Relaxed crystal structures

NaBiO3 (Pnna), relaxed in r2SCAN:
{"group": "Pnna", "cell": {"a": 5.608, "b": 5.589, "c": 8.903}, "sites": [["Bi", "4c", 0.25, 0, 0.0971], ["Na", "4c", 0.25, 0, 0.6877], ["O", "4d", 0.1012, 0.25, 0.25], ["O", "8e", 0.5714, 0.1871, 0.0824]]}

Na3Bi3O8 (Pm), relaxed in r2SCAN:
{"group": "Pm", "cell": {"a": 5.922, "b": 3.346, "c": 10.019, "beta": 90.71}, "sites": [["Bi", "1a", 0, 0, 0], ["Bi", "1a", 0.5147, 0, 0.5089], ["Bi", "1b", 0.0757, 0.5, 0.3112], ["Na", "1b", 0.9579, 0.5, 0.6983], ["Na", "1b", 0.4591, 0.5, 0.8099], ["Na", "1b", 0.57, 0.5, 0.1788], ["O", "1b", 0.1991, 0.5, 0.0919], ["O", "1b", 0.7811, 0.5, 0.9584], ["O", "1b", 0.2863, 0.5, 0.5494], ["O", "1b", 0.7135, 0.5, 0.435], ["O", "1a", 0.355, 0, 0.317], ["O", "1a", 0.6662, 0, 0.687], ["O", "1a", 0.1689, 0, 0.8305], ["O", "1a", 0.8676, 0, 0.1948]]}

Na3BiO4 (C2/m), relaxed in r2SCAN:
{"group": "C2/m", "cell": {"a": 11.038, "b": 3.302, "c": 5.744, "beta": 102.98}, "sites": [["Bi", "2a", 0, 0, 0], ["Na", "2d", 0, 0.5, 0.5], ["Na", "4i", 0.2427, 0, 0.7325], ["O", "4i", 0.114, 0, 0.3327], ["O", "4i", 0.6093, 0, 0.8951]]}
